Relaxed structures: Pnna BiNbO4(010) on Cmcm Ta3N5(110)

2 cells of BiNbO4(010) on 1 of Ta3N5(110), with [100] along [1-10]; the film is strained by +3.1% and −3.6% in the plane and −0.4% along its normal. The learned potential PET-MAD placed the film on the substrate, for up to three pairs of terminations. DFT then relaxed up to 6 Å on each side of the interface, with the rest of the substrate held and the rest of the film rigid, and the same atoms of each slab alone.

The interface (16 Bi, 70 N, 16 Nb, 64 O and 42 Ta atoms), relaxed in r2SCAN+rVV10:
208
Lattice="5.4743 0 0 0 10.272 0 0 0 60.48" pbc="T T F"
N 0.017 5.902 6.565
N 0.022 9.509 6.567
N 0.725 2.568 6.869
Ta 0.86 7.705 7.101
Ta 1.366 0.642 7.286
Ta 1.364 4.5 7.286
N 2.422 6.398 7.408
N 2.427 9.009 7.404
N 3.302 1.212 7.768
N 3.303 3.927 7.763
Ta 4.069 5.758 8.044
Ta 4.071 9.65 8.046
Ta 4.644 2.568 8.321
N 5.16 7.705 8.593
N 0.367 0.751 8.855
N 0.366 4.384 8.854
N 3.914 5.898 10.159
N 3.913 9.512 10.159
N 4.569 2.568 10.415
Ta 4.955 7.702 10.619
Ta 0.092 0.607 10.847
Ta 0.092 4.526 10.847
N 0.919 6.36 11.2
N 0.922 9.046 11.2
N 1.83 1.224 11.467
N 1.83 3.912 11.467
Ta 2.659 5.753 11.781
Ta 2.659 9.655 11.781
Ta 3.265 2.568 12.01
N 3.649 7.704 12.155
N 4.333 0.757 12.414
N 4.333 4.379 12.414
N 2.53 5.893 13.803
N 2.53 9.515 13.803
N 3.214 2.568 14.061
Ta 3.597 7.704 14.206
Ta 4.203 0.617 14.436
Ta 4.203 4.519 14.436
N 5.033 6.36 14.749
N 5.033 9.048 14.749
N 0.459 1.224 15.09
N 0.459 3.912 15.09
Ta 1.289 5.753 15.404
Ta 1.289 9.655 15.404
Ta 1.895 2.568 15.633
N 2.278 7.704 15.778
N 2.962 0.757 16.037
N 2.962 4.379 16.037
N 1.159 5.893 17.426
N 1.159 9.515 17.426
N 1.843 2.568 17.685
Ta 2.226 7.704 17.83
Ta 2.832 0.617 18.059
Ta 2.832 4.519 18.059
N 3.662 6.36 18.373
N 3.662 9.048 18.373
N 4.563 1.224 18.713
N 4.563 3.912 18.713
Ta 5.392 5.753 19.027
Ta 5.392 9.655 19.027
Ta 0.524 2.568 19.257
N 0.907 7.704 19.402
N 1.591 0.757 19.66
N 1.591 4.379 19.66
N 5.263 5.893 21.049
N 5.263 9.515 21.049
N 0.472 2.568 21.308
Ta 0.856 7.704 21.453
Ta 1.462 0.617 21.682
Ta 1.462 4.519 21.682
N 2.291 6.36 21.996
N 2.291 9.048 21.996
N 3.192 1.224 22.337
N 3.192 3.912 22.337
Ta 4.021 5.753 22.651
Ta 4.021 9.655 22.651
Ta 4.627 2.568 22.88
N 5.011 7.704 23.025
N 0.221 0.757 23.284
N 0.221 4.379 23.284
N 3.892 5.893 24.673
N 3.892 9.515 24.673
N 4.576 2.568 24.931
Ta 4.959 7.704 25.076
Ta 0.091 0.617 25.306
Ta 0.091 4.519 25.306
N 0.923 9.051 25.567
N 0.92 6.361 25.651
N 1.816 1.232 25.936
N 1.826 3.921 25.958
Ta 2.64 9.685 26.19
Ta 2.649 5.757 26.33
Ta 3.259 2.604 26.521
N 3.64 7.69 26.64
N 4.31 0.76 26.886
N 4.342 4.388 26.964
N 2.441 9.498 28.182
N 2.478 5.896 28.383
N 3.098 2.567 28.525
Ta 3.574 7.658 28.675
Ta 4.16 0.555 28.89
Ta 4.146 4.573 29.03
N 5.018 9.04 29.186
N 4.978 6.368 29.48
N 0.278 1.263 29.736
Ta 1.429 9.61 29.762
N 0.34 3.936 29.872
Ta 1.873 2.608 30.109
N 2.227 7.834 30.243
Ta 1.379 5.761 30.272
N 2.827 0.686 30.404
N 2.827 4.319 30.548
Bi 4.654 1.977 31.756
Bi 4.392 7.656 31.851
O 1.411 2.122 32.084
O 1.247 6.274 32.133
O 4.923 10.22 32.349
O 4.107 5.71 32.648
O 2.874 8.384 33.352
O 5.469 8.145 33.744
O 5.294 3.133 33.758
O 2.703 3.702 33.782
Nb 1.646 2.29 34.076
Nb 1.688 7.123 34.123
Nb 4.394 4.806 34.238
Nb 4.533 9.887 34.222
O 3.118 0.951 34.287
O 0.455 0.605 34.87
O 0.492 5.643 34.88
O 3.111 6.182 35.071
O 1.335 8.043 35.867
O 1.344 2.823 35.956
O 4.023 9.066 35.951
O 4.041 3.946 36.063
Bi 4.832 2.244 37.047
Bi 2.11 4.535 37.043
Bi 4.832 7.38 37.047
Bi 2.11 9.671 37.043
O 2.988 2.961 38.202
O 0.26 3.81 38.21
O 2.988 8.097 38.202
O 0.26 8.946 38.21
O 4.176 0.833 39.25
O 4.176 5.969 39.25
O 1.443 0.811 39.274
O 1.443 5.947 39.274
Nb 5.318 4.689 39.945
Nb 5.318 9.825 39.945
Nb 2.58 2.122 39.957
Nb 2.58 7.258 39.957
O 4.178 3.381 40.631
O 4.178 8.517 40.631
O 1.439 3.399 40.656
O 1.439 8.535 40.656
O 0.251 0.392 41.702
O 2.995 1.244 41.694
O 0.251 5.528 41.702
O 2.995 6.38 41.694
Bi 4.845 1.969 42.859
Bi 2.095 4.81 42.855
Bi 4.845 7.105 42.859
Bi 2.095 9.946 42.855
O 3.95 0.396 44.016
O 1.223 1.258 44.008
O 3.95 5.532 44.016
O 1.223 6.394 44.008
O 0.027 3.379 45.067
O 2.758 3.406 45.092
O 0.027 8.515 45.067
O 2.758 8.542 45.092
Nb 1.62 2.088 45.77
Nb 4.357 4.658 45.758
Nb 1.62 7.224 45.77
Nb 4.357 9.794 45.758
O 0.02 0.838 46.435
O 0.02 5.974 46.435
O 2.764 0.813 46.464
O 2.764 5.949 46.464
O 1.215 2.961 47.514
O 3.959 3.827 47.521
O 1.215 8.097 47.514
O 3.959 8.963 47.521
Bi 4.832 2.244 48.675
Bi 2.11 4.535 48.67
Bi 4.832 7.38 48.675
Bi 2.11 9.671 48.67
O 2.958 2.917 49.763
O 2.958 8.053 49.763
O 0.218 3.81 49.865
O 0.218 8.946 49.865
O 4.003 0.757 50.785
O 1.203 0.94 50.843
O 4.003 5.893 50.785
O 1.203 6.076 50.843
Nb 2.573 1.969 51.492
Nb 2.573 7.105 51.492
Nb 5.194 4.643 51.62
Nb 5.194 9.779 51.62
O 4.011 3.396 52.237
O 1.463 3.478 52.15
O 4.011 8.532 52.237
O 1.463 8.614 52.15
O 2.813 1.125 53.204
O 2.813 6.261 53.204
O 0.184 0.151 53.377
O 0.184 5.287 53.377
Bi 2.043 4.496 53.901
Bi 2.043 9.632 53.901

The strained slab of Pnna BiNbO4(010) alone (16 Bi, 16 Nb and 64 O atoms), relaxed in r2SCAN+rVV10:
96
Lattice="5.4743 0 0 0 10.272 0 0 0 35.84" pbc="T T F"
Bi 5.031 2.178 6.877
Bi 5.031 7.314 6.876
O 1.457 1.562 7.408
O 1.457 6.698 7.408
O 4.341 0.359 7.518
O 4.341 5.495 7.518
O 5.334 3.101 8.73
O 2.76 3.607 8.71
O 5.334 8.237 8.729
O 2.76 8.743 8.71
Nb 1.775 2.18 9.231
Nb 1.775 7.316 9.231
Nb 4.423 4.798 9.323
Nb 4.423 9.934 9.323
O 0.441 0.552 9.924
O 0.441 5.688 9.924
O 3.155 1.064 9.954
O 3.155 6.2 9.954
O 1.22 2.92 10.996
O 1.22 8.056 10.996
O 3.977 3.933 11.085
O 3.977 9.069 11.085
Bi 4.778 2.258 12.141
Bi 2.056 4.549 12.137
Bi 4.778 7.394 12.141
Bi 2.056 9.685 12.137
O 2.934 2.975 13.296
O 0.206 3.824 13.305
O 2.934 8.111 13.296
O 0.206 8.96 13.305
O 4.122 0.847 14.344
O 4.122 5.983 14.344
O 1.389 0.825 14.368
O 1.389 5.96 14.368
Nb 5.264 4.704 15.039
Nb 5.264 9.839 15.039
Nb 2.526 2.135 15.051
Nb 2.526 7.271 15.051
O 1.385 3.413 15.75
O 4.124 3.395 15.725
O 1.385 8.549 15.75
O 4.124 8.531 15.725
O 0.197 0.406 16.796
O 2.941 1.258 16.788
O 0.197 5.542 16.796
O 2.941 6.394 16.788
Bi 2.041 4.824 17.949
Bi 2.041 9.96 17.949
Bi 4.791 1.983 17.953
Bi 4.791 7.119 17.953
O 3.895 0.41 19.11
O 1.169 1.273 19.102
O 3.895 5.546 19.11
O 1.169 6.409 19.102
O 2.704 3.42 20.186
O 5.447 3.393 20.161
O 5.447 8.529 20.161
O 2.704 8.556 20.186
Nb 1.566 2.102 20.864
Nb 4.303 4.672 20.852
Nb 1.566 7.238 20.864
Nb 4.303 9.808 20.852
O 5.441 0.852 21.529
O 5.441 5.988 21.529
O 2.71 0.827 21.558
O 2.71 5.963 21.558
O 1.161 2.975 22.608
O 3.905 3.841 22.615
O 1.161 8.111 22.608
O 3.905 8.977 22.615
Bi 4.778 2.258 23.769
Bi 2.056 4.549 23.764
Bi 4.778 7.394 23.769
Bi 2.056 9.685 23.764
O 2.904 2.93 24.857
O 2.904 8.066 24.857
O 0.164 3.824 24.959
O 0.164 8.96 24.959
O 3.949 0.771 25.879
O 1.149 0.954 25.937
O 3.949 5.907 25.879
O 1.149 6.09 25.937
Nb 2.518 1.983 26.587
Nb 2.518 7.119 26.587
Nb 5.14 4.657 26.714
Nb 5.14 9.793 26.714
O 1.409 3.492 27.244
O 1.409 8.628 27.244
O 3.957 3.41 27.331
O 3.957 8.546 27.331
O 2.759 1.139 28.298
O 2.759 6.275 28.298
O 0.13 0.165 28.471
O 0.13 5.301 28.471
Bi 1.989 4.51 28.995
Bi 1.989 9.646 28.995
